Relaxed structures: I-42d CuGaSe2(101) on Fm-3m Li2O(111)

2 cells of CuGaSe2(101) on 8 of Li2O(111), with [010] along [1-21]; the film is strained by +4.3% and −0.1% in the plane and −1.5% along its normal. The learned potential PET-MAD placed the film on the substrate, for up to three pairs of terminations. DFT then relaxed up to 6 Å on each side of the interface, with the rest of the substrate held and the rest of the film rigid, and the same atoms of each slab alone.

The interface (20 Cu, 20 Ga, 112 Li, 56 O and 40 Se atoms), relaxed in r2SCAN+rVV10:
248
Lattice="0 5.5906 0 -12.9109 0 0 0 0 56" pbc="T T F"
Li -12.909 1.861 6.772
Li -9.681 1.861 6.772
Li -6.454 1.861 6.772
Li -3.226 1.861 6.772
Li -11.295 4.657 6.772
Li -8.067 4.657 6.772
Li -4.84 4.657 6.772
Li -1.612 4.657 6.772
O -11.295 2.794 7.399
O -8.067 2.794 7.399
O -4.839 2.794 7.399
O -1.611 2.794 7.399
O -12.908 5.589 7.399
O -9.681 5.589 7.399
O -6.453 5.589 7.399
O -3.225 5.589 7.399
Li -11.293 0.932 8.058
Li -8.065 0.932 8.058
Li -4.837 0.932 8.058
Li -1.61 0.932 8.058
Li -12.907 3.727 8.058
Li -9.679 3.727 8.058
Li -6.451 3.727 8.058
Li -3.223 3.727 8.058
Li -11.297 2.793 9.37
Li -8.069 2.793 9.37
Li -4.841 2.793 9.37
Li -1.613 2.793 9.37
Li -9.683 5.588 9.37
Li -6.455 5.588 9.37
Li -3.227 5.588 9.37
Li 0 5.588 9.37
O -11.292 0.931 10.027
O -8.065 0.931 10.027
O -4.837 0.931 10.027
O -1.609 0.931 10.027
O -12.906 3.726 10.027
O -9.679 3.726 10.027
O -6.451 3.726 10.027
O -3.223 3.726 10.027
Li -9.682 1.862 10.673
Li -6.454 1.862 10.673
Li -3.227 1.862 10.673
Li 0.001 1.862 10.673
Li -11.296 4.657 10.673
Li -8.068 4.657 10.673
Li -4.84 4.657 10.673
Li -1.613 4.657 10.673
Li -11.297 0.932 11.979
Li -8.069 0.932 11.979
Li -4.842 0.932 11.979
Li -1.614 0.932 11.979
Li -9.683 3.727 11.979
Li -6.455 3.727 11.979
Li -3.228 3.727 11.979
Li 0 3.727 11.979
O -9.683 1.864 12.638
O -6.455 1.864 12.638
O -3.228 1.864 12.638
O 0 1.864 12.638
O -11.297 4.659 12.638
O -8.069 4.659 12.638
O -4.842 4.659 12.638
O -1.614 4.659 12.638
Li -9.683 0 13.297
Li -6.455 0 13.297
Li -3.228 0 13.297
Li 0 0 13.297
Li -11.297 2.795 13.297
Li -8.069 2.795 13.297
Li -4.842 2.795 13.297
Li -1.614 2.795 13.297
Li -9.683 1.864 14.614
Li -6.455 1.864 14.614
Li -3.228 1.864 14.614
Li 0 1.864 14.614
Li -11.297 4.659 14.614
Li -8.069 4.659 14.614
Li -4.842 4.659 14.614
Li -1.614 4.659 14.614
O -9.683 0 15.273
O -6.455 0 15.273
O -3.228 0 15.273
O 0 0 15.273
O -11.297 2.795 15.273
O -8.069 2.795 15.273
O -4.842 2.795 15.273
O -1.614 2.795 15.273
Li -11.297 0.932 15.932
Li -8.069 0.932 15.932
Li -4.842 0.932 15.932
Li -1.614 0.932 15.932
Li -9.683 3.727 15.932
Li -6.455 3.727 15.932
Li -3.228 3.727 15.932
Li 0 3.727 15.932
Li -9.683 0 17.25
Li -6.455 0 17.25
Li -3.228 0 17.25
Li 0 0 17.25
Li -11.297 2.795 17.25
Li -8.069 2.795 17.25
Li -4.842 2.795 17.25
Li -1.614 2.795 17.25
O -11.297 0.932 17.909
O -8.069 0.932 17.909
O -4.842 0.932 17.909
O -1.614 0.932 17.909
O -9.683 3.727 17.909
O -6.455 3.727 17.909
O -3.228 3.727 17.909
O 0 3.727 17.909
Li -9.683 1.864 18.567
Li -6.455 1.864 18.567
Li -3.228 1.864 18.567
Li 0 1.864 18.567
Li -11.297 4.659 18.567
Li -8.069 4.659 18.567
Li -4.842 4.659 18.567
Li -1.614 4.659 18.567
Li -11.307 0.929 19.889
Li -8.072 0.948 19.865
Li -4.84 0.93 19.87
Li -1.605 0.911 19.877
Li -12.9 3.732 19.89
Li -9.688 3.721 19.885
Li -6.459 3.731 19.868
Li -3.231 3.736 19.863
O -9.685 1.847 20.539
O -6.457 1.875 20.496
O -3.204 1.869 20.534
O -1.599 4.625 20.549
O -8.093 4.673 20.538
O -4.845 4.669 20.482
O -0.027 1.86 20.554
O -11.283 4.671 20.558
Li -4.82 2.805 21.149
Li -1.627 2.774 21.127
Li -9.669 0.003 21.164
Li -6.486 0.019 21.156
Li -11.304 2.78 21.201
Li -8.073 2.817 21.193
Li -3.207 5.587 21.178
Li -0.004 5.584 21.232
Li -6.409 1.908 22.431
Li -4.891 4.691 22.393
Li -9.67 1.851 22.529
Li -3.263 1.846 22.568
Li -0.023 1.86 22.571
Li -11.295 4.643 22.552
Li -1.611 4.598 22.561
Li -8.046 4.682 22.569
O -6.442 0.023 23.092
O -11.301 2.766 23.086
O -8.047 2.823 23.129
O -4.871 2.833 23.067
O -3.235 5.557 23.065
O -0.002 5.567 23.194
O -9.622 0.053 23.388
O -1.63 2.751 23.45
Li -4.881 0.887 23.81
Li -7.859 1.069 23.819
Li -6.431 3.747 23.82
Li -3.5 3.86 23.81
Li -1.669 0.734 23.904
Li -11.389 0.999 23.909
Li -9.666 3.579 23.87
Li -12.76 3.755 23.995
Cu -1.993 2.839 25.334
Cu -9.394 0.081 25.382
Se -4.03 1.496 26.023
Se -10.907 3.986 26.042
Se -8.165 1.323 27.013
Cu -6.006 2.337 26.985
Se -1.64 4.195 27.193
Cu -12.477 5.271 27.172
Ga -3.585 0.042 27.793
Ga -10.017 2.793 27.84
Se -5.523 4.192 28.37
Se -11.939 1.423 28.546
Ga -7.445 5.556 28.985
Ga -1.022 2.73 29.059
Se -2.926 1.364 29.731
Se -9.329 4.168 29.703
Cu -4.862 2.761 30.211
Cu -11.278 5.48 30.272
Se -6.757 1.385 30.872
Se -0.302 4.18 30.872
Cu -8.702 2.703 31.49
Cu -2.246 5.499 31.49
Se -10.65 1.367 32.075
Se -4.195 4.162 32.075
Ga -12.599 2.733 32.728
Ga -6.144 5.529 32.728
Se -1.63 1.344 33.331
Se -8.086 4.14 33.331
Ga -3.568 2.737 33.938
Ga -10.023 5.532 33.938
Se -5.512 1.365 34.587
Se -11.967 4.16 34.587
Cu -7.455 2.709 35.169
Cu -1 5.504 35.169
Se -9.395 1.385 35.789
Se -2.94 4.18 35.789
Cu -11.339 2.703 36.407
Cu -4.884 5.499 36.407
Se -0.377 1.367 36.992
Se -6.833 4.162 36.992
Ga -2.326 2.733 37.645
Ga -8.781 5.529 37.645
Se -4.268 1.344 38.248
Se -10.723 4.14 38.248
Ga -6.206 2.737 38.855
Ga -12.661 5.532 38.855
Se -8.15 1.365 39.504
Se -1.694 4.16 39.504
Cu -10.093 2.709 40.086
Cu -3.638 5.504 40.086
Se -12.033 1.385 40.706
Se -5.577 4.18 40.706
Cu -1.066 2.703 41.324
Cu -7.521 5.499 41.324
Se -3.015 1.367 41.91
Se -9.47 4.162 41.91
Ga -4.964 2.733 42.562
Ga -11.419 5.529 42.562
Se -6.906 1.344 43.165
Se -0.45 4.14 43.165
Ga -8.843 2.737 43.772
Ga -2.388 5.532 43.772
Se -10.755 1.355 44.418
Se -4.299 4.15 44.418
Cu -12.703 2.683 45.004
Cu -6.247 5.478 45.004
Se -1.731 1.368 45.617
Se -8.187 4.163 45.617
Cu -10.033 0.026 46.316
Cu -3.578 2.822 46.316
Se -5.551 1.429 46.733
Se -12.007 4.225 46.733
Ga -7.56 2.731 47.51
Ga -1.104 5.527 47.51
Ga -11.518 2.327 48.072
Ga -5.062 5.122 48.072
Se -9.386 1.303 48.26
Se -2.93 4.098 48.26
Se -0.343 1.35 49.265
Se -6.798 4.145 49.265

The strained slab of I-42d CuGaSe2(101) alone (20 Cu, 20 Ga and 40 Se atoms), relaxed in r2SCAN+rVV10:
80
Lattice="0 5.5906 0 -12.9109 0 0 0 0 38.4" pbc="T T F"
Se -4.326 1.013 7.418
Se -10.782 3.808 7.418
Cu -2.979 2.697 8.039
Cu -9.435 5.493 8.039
Cu -5.657 2.426 8.688
Cu -12.114 5.221 8.688
Se -8.035 1.46 8.917
Se -1.58 4.255 8.917
Ga -3.594 0.03 9.462
Ga -10.049 2.825 9.462
Se -11.96 1.394 10.182
Se -5.505 4.19 10.182
Ga -1.026 2.743 10.761
Ga -7.482 5.538 10.761
Se -2.937 1.358 11.416
Se -9.392 4.154 11.416
Cu -4.855 2.718 11.974
Cu -11.31 5.513 11.974
Se -6.772 1.379 12.6
Se -0.316 4.175 12.6
Cu -8.716 2.698 13.217
Cu -2.26 5.493 13.217
Se -10.665 1.361 13.803
Se -4.209 4.157 13.803
Ga -12.614 2.728 14.455
Ga -6.158 5.523 14.455
Se -1.645 1.339 15.058
Se -8.1 4.134 15.058
Ga -3.582 2.731 15.665
Ga -10.038 5.526 15.665
Se -5.526 1.359 16.315
Se -11.982 4.154 16.315
Cu -7.47 2.703 16.897
Cu -1.014 5.499 16.897
Se -9.409 1.379 17.517
Se -2.954 4.175 17.517
Cu -11.354 2.698 18.134
Cu -4.898 5.493 18.134
Se -0.391 1.361 18.72
Se -6.847 4.157 18.72
Ga -2.34 2.728 19.372
Ga -8.796 5.523 19.372
Se -4.282 1.339 19.975
Se -10.738 4.134 19.975
Ga -6.22 2.731 20.582
Ga -12.675 5.526 20.582
Se -8.164 1.359 21.232
Se -1.708 4.154 21.232
Cu -10.107 2.703 21.814
Cu -3.652 5.499 21.814
Se -12.047 1.379 22.434
Se -5.592 4.175 22.434
Cu -1.08 2.698 23.051
Cu -7.536 5.493 23.051
Se -3.029 1.361 23.637
Se -9.485 4.157 23.637
Ga -4.978 2.728 24.289
Ga -11.434 5.523 24.289
Se -6.92 1.339 24.892
Se -0.464 4.134 24.892
Ga -8.858 2.731 25.5
Ga -2.402 5.526 25.5
Se -10.769 1.349 26.145
Se -4.314 4.145 26.145
Cu -12.717 2.677 26.732
Cu -6.262 5.472 26.732
Se -1.745 1.362 27.345
Se -8.201 4.157 27.345
Cu -10.048 0.021 28.044
Cu -3.592 2.816 28.044
Se -5.565 1.424 28.461
Se -12.021 4.219 28.461
Ga -7.574 2.726 29.237
Ga -1.119 5.521 29.237
Ga -11.532 2.321 29.8
Ga -5.077 5.117 29.8
Se -9.4 1.298 29.988
Se -2.945 4.093 29.988
Se -0.357 1.344 30.993
Se -6.813 4.139 30.993

The interface (20 Cu, 20 Ga, 112 Li, 56 O and 40 Se atoms), relaxed in r2SCAN+rVV10:
248
Lattice="0 5.5906 0 -12.9109 0 0 0 0 56" pbc="T T F"
Li -12.909 1.861 6.591
Li -9.681 1.861 6.591
Li -6.454 1.861 6.591
Li -3.226 1.861 6.591
Li -11.295 4.657 6.591
Li -8.067 4.657 6.591
Li -4.84 4.657 6.591
Li -1.612 4.657 6.591
O -11.295 2.794 7.218
O -8.067 2.794 7.218
O -4.839 2.794 7.218
O -1.611 2.794 7.218
O -12.908 5.589 7.218
O -9.681 5.589 7.218
O -6.453 5.589 7.218
O -3.225 5.589 7.218
Li -11.293 0.932 7.877
Li -8.065 0.932 7.877
Li -4.837 0.932 7.877
Li -1.61 0.932 7.877
Li -12.907 3.727 7.877
Li -9.679 3.727 7.877
Li -6.451 3.727 7.877
Li -3.223 3.727 7.877
Li -11.297 2.793 9.188
Li -8.069 2.793 9.188
Li -4.841 2.793 9.188
Li -1.613 2.793 9.188
Li -9.683 5.588 9.188
Li -6.455 5.588 9.188
Li -3.227 5.588 9.188
Li 0 5.588 9.188
O -11.292 0.931 9.846
O -8.065 0.931 9.846
O -4.837 0.931 9.846
O -1.609 0.931 9.846
O -12.906 3.726 9.846
O -9.679 3.726 9.846
O -6.451 3.726 9.846
O -3.223 3.726 9.846
Li -9.682 1.862 10.492
Li -6.454 1.862 10.492
Li -3.227 1.862 10.492
Li 0.001 1.862 10.492
Li -11.296 4.657 10.492
Li -8.068 4.657 10.492
Li -4.84 4.657 10.492
Li -1.613 4.657 10.492
Li -11.297 0.932 11.798
Li -8.069 0.932 11.798
Li -4.842 0.932 11.798
Li -1.614 0.932 11.798
Li -9.683 3.727 11.798
Li -6.455 3.727 11.798
Li -3.228 3.727 11.798
Li 0 3.727 11.798
O -9.683 1.864 12.456
O -6.455 1.864 12.456
O -3.228 1.864 12.456
O 0 1.864 12.456
O -11.297 4.659 12.456
O -8.069 4.659 12.456
O -4.842 4.659 12.456
O -1.614 4.659 12.456
Li -9.683 0 13.115
Li -6.455 0 13.115
Li -3.228 0 13.115
Li 0 0 13.115
Li -11.297 2.795 13.115
Li -8.069 2.795 13.115
Li -4.842 2.795 13.115
Li -1.614 2.795 13.115
Li -9.683 1.864 14.433
Li -6.455 1.864 14.433
Li -3.228 1.864 14.433
Li 0 1.864 14.433
Li -11.297 4.659 14.433
Li -8.069 4.659 14.433
Li -4.842 4.659 14.433
Li -1.614 4.659 14.433
O -9.683 0 15.092
O -6.455 0 15.092
O -3.228 0 15.092
O 0 0 15.092
O -11.297 2.795 15.092
O -8.069 2.795 15.092
O -4.842 2.795 15.092
O -1.614 2.795 15.092
Li -11.297 0.932 15.751
Li -8.069 0.932 15.751
Li -4.842 0.932 15.751
Li -1.614 0.932 15.751
Li -9.683 3.727 15.751
Li -6.455 3.727 15.751
Li -3.228 3.727 15.751
Li 0 3.727 15.751
Li -9.683 0 17.068
Li -6.455 0 17.068
Li -3.228 0 17.068
Li 0 0 17.068
Li -11.297 2.795 17.068
Li -8.069 2.795 17.068
Li -4.842 2.795 17.068
Li -1.614 2.795 17.068
O -11.297 0.932 17.727
O -8.069 0.932 17.727
O -4.842 0.932 17.727
O -1.614 0.932 17.727
O -9.683 3.727 17.727
O -6.455 3.727 17.727
O -3.228 3.727 17.727
O 0 3.727 17.727
Li -9.683 1.864 18.386
Li -6.455 1.864 18.386
Li -3.228 1.864 18.386
Li 0 1.864 18.386
Li -11.297 4.659 18.386
Li -8.069 4.659 18.386
Li -4.842 4.659 18.386
Li -1.614 4.659 18.386
Li -11.292 0.93 19.699
Li -8.069 0.932 19.702
Li -4.846 0.926 19.699
Li -1.615 0.931 19.695
Li -12.909 3.725 19.693
Li -9.68 3.726 19.703
Li -6.46 3.726 19.704
Li -3.227 3.725 19.695
O -0.001 1.866 20.348
O -1.617 4.653 20.344
O -9.682 1.861 20.36
O -6.455 1.858 20.362
O -3.224 1.862 20.352
O -11.291 4.657 20.35
O -8.068 4.657 20.365
O -4.847 4.655 20.355
Li -11.299 2.793 21.01
Li -8.071 2.791 21.027
Li -4.838 2.786 21
Li -1.609 2.794 21.006
Li -9.675 5.59 21.019
Li -6.463 5.587 21.023
Li -3.231 5.586 21.005
Li 0 5.588 20.997
Li 0 1.848 22.325
Li -9.696 1.863 22.346
Li -6.452 1.863 22.349
Li -3.216 1.861 22.328
Li -4.843 4.636 22.327
Li -11.287 4.662 22.322
Li -1.617 4.668 22.311
Li -8.071 4.644 22.363
O -0.015 0 22.938
O -11.305 2.788 22.986
O -8.07 2.788 23.004
O -4.82 2.789 22.968
O -1.607 2.793 23.013
O -9.688 5.585 23.012
O -6.455 5.581 23.024
O -3.221 5.579 22.968
Li -11.324 0.918 23.647
Li -8.086 0.94 23.639
Li -4.804 0.882 23.603
Li -1.613 0.914 23.63
Li -3.204 3.737 23.63
Li 0 3.74 23.569
Li -9.693 3.71 23.671
Li -6.457 3.711 23.683
Se -5.351 2.1 25.865
Se -11.567 4.658 25.936
Se -9.09 1.964 26.867
Se -2.594 4.77 26.859
Ga -0.47 3.723 27.062
Ga -6.943 0.987 27.153
Ga -10.883 0.543 27.671
Ga -4.423 3.357 27.654
Se -0.003 1.821 28.397
Se -6.443 4.64 28.421
Cu -1.974 0.449 28.812
Cu -8.42 3.246 28.793
Se -3.807 1.903 29.518
Se -10.259 4.69 29.536
Cu -5.746 0.581 30.133
Cu -12.2 3.351 30.119
Se -7.69 1.923 30.713
Se -1.228 4.708 30.71
Ga -9.594 0.54 31.371
Ga -3.139 3.335 31.371
Se -11.536 1.929 31.974
Se -5.08 4.724 31.974
Ga -0.562 0.537 32.581
Ga -7.018 3.332 32.581
Se -2.507 1.909 33.231
Se -8.962 4.704 33.231
Cu -4.45 0.564 33.812
Cu -10.906 3.36 33.812
Se -6.39 1.888 34.432
Se -12.845 4.684 34.432
Cu -8.334 0.57 35.05
Cu -1.878 3.365 35.05
Se -10.283 1.906 35.636
Se -3.827 4.702 35.636
Ga -12.232 0.54 36.288
Ga -5.776 3.335 36.288
Se -1.263 1.929 36.891
Se -7.718 4.724 36.891
Ga -3.2 0.537 37.498
Ga -9.656 3.332 37.498
Se -5.144 1.909 38.148
Se -11.6 4.704 38.148
Cu -7.088 0.564 38.73
Cu -0.632 3.36 38.73
Se -9.028 1.888 39.349
Se -2.572 4.684 39.349
Cu -10.972 0.57 39.967
Cu -4.516 3.365 39.967
Se -0.009 1.906 40.553
Se -6.465 4.702 40.553
Ga -1.958 0.54 41.205
Ga -8.414 3.335 41.205
Se -3.9 1.929 41.808
Se -10.356 4.724 41.808
Ga -5.838 0.537 42.415
Ga -12.293 3.332 42.415
Se -7.782 1.909 43.065
Se -1.327 4.704 43.065
Cu -9.726 0.564 43.647
Cu -3.27 3.36 43.647
Se -11.665 1.888 44.267
Se -5.21 4.684 44.267
Cu -0.673 0.561 44.89
Cu -7.129 3.356 44.89
Se -2.594 1.91 45.453
Se -9.05 4.705 45.453
Ga -4.498 0.518 46.111
Ga -10.954 3.314 46.111
Se -6.47 1.876 46.677
Se -0.014 4.671 46.677
Ga -8.387 0.452 47.405
Ga -1.932 3.248 47.405
Se -10.416 1.8 47.943
Se -3.96 4.595 47.943
Cu -12.816 0.842 48.19
Cu -6.36 3.638 48.19
Cu -2.56 0.582 48.781
Cu -9.015 3.377 48.781
Se -1.231 2.264 49.458
Se -7.686 5.06 49.458

The strained slab of I-42d CuGaSe2(101) alone (20 Cu, 20 Ga and 40 Se atoms), relaxed in r2SCAN+rVV10:
80
Lattice="0 5.5906 0 -12.9109 0 0 0 0 38.4" pbc="T T F"
Se -5.186 1.909 7.409
Se -11.64 4.707 7.41
Se -9.046 1.951 8.409
Se -2.592 4.747 8.407
Ga -6.92 0.924 8.604
Ga -0.464 3.723 8.605
Ga -10.87 0.525 9.166
Ga -4.416 3.319 9.164
Se -12.881 1.824 9.945
Se -6.424 4.618 9.944
Cu -1.941 0.427 10.355
Cu -8.397 3.223 10.356
Se -3.789 1.884 11.055
Se -10.245 4.678 11.056
Cu -5.73 0.573 11.67
Cu -12.187 3.368 11.671
Se -7.679 1.895 12.256
Se -1.223 4.691 12.256
Ga -9.588 0.514 12.904
Ga -3.133 3.31 12.904
Se -11.53 1.903 13.507
Se -5.074 4.699 13.507
Ga -0.557 0.511 14.114
Ga -7.012 3.306 14.114
Se -2.501 1.883 14.764
Se -8.956 4.678 14.764
Cu -4.444 0.539 15.346
Cu -10.9 3.334 15.346
Se -6.384 1.863 15.966
Se -12.839 4.658 15.966
Cu -8.328 0.544 16.583
Cu -1.872 3.34 16.583
Se -10.277 1.881 17.169
Se -3.821 4.676 17.169
Ga -12.226 0.514 17.821
Ga -5.77 3.31 17.821
Se -1.257 1.903 18.424
Se -7.712 4.699 18.424
Ga -3.194 0.511 19.031
Ga -9.65 3.306 19.031
Se -5.138 1.883 19.681
Se -11.594 4.678 19.681
Cu -7.082 0.539 20.263
Cu -0.626 3.334 20.263
Se -9.021 1.863 20.883
Se -2.566 4.658 20.883
Cu -10.966 0.544 21.5
Cu -4.51 3.34 21.5
Se -0.003 1.881 22.086
Se -6.459 4.676 22.086
Ga -1.952 0.514 22.738
Ga -8.408 3.31 22.738
Se -3.894 1.903 23.341
Se -10.35 4.699 23.341
Ga -5.832 0.511 23.948
Ga -12.287 3.306 23.948
Se -7.776 1.883 24.598
Se -1.321 4.678 24.598
Cu -9.72 0.539 25.18
Cu -3.264 3.334 25.18
Se -11.659 1.863 25.8
Se -5.204 4.658 25.8
Cu -0.667 0.535 26.423
Cu -7.123 3.331 26.423
Se -2.588 1.884 26.986
Se -9.044 4.679 26.986
Ga -4.492 0.493 27.644
Ga -10.948 3.288 27.644
Se -6.464 1.85 28.21
Se -0.008 4.646 28.21
Ga -8.381 0.427 28.938
Ga -1.926 3.222 28.938
Se -10.41 1.774 29.476
Se -3.954 4.57 29.476
Cu -12.81 0.817 29.723
Cu -6.354 3.612 29.723
Cu -2.554 0.556 30.314
Cu -9.009 3.352 30.314
Se -1.225 2.239 30.991
Se -7.681 5.034 30.991
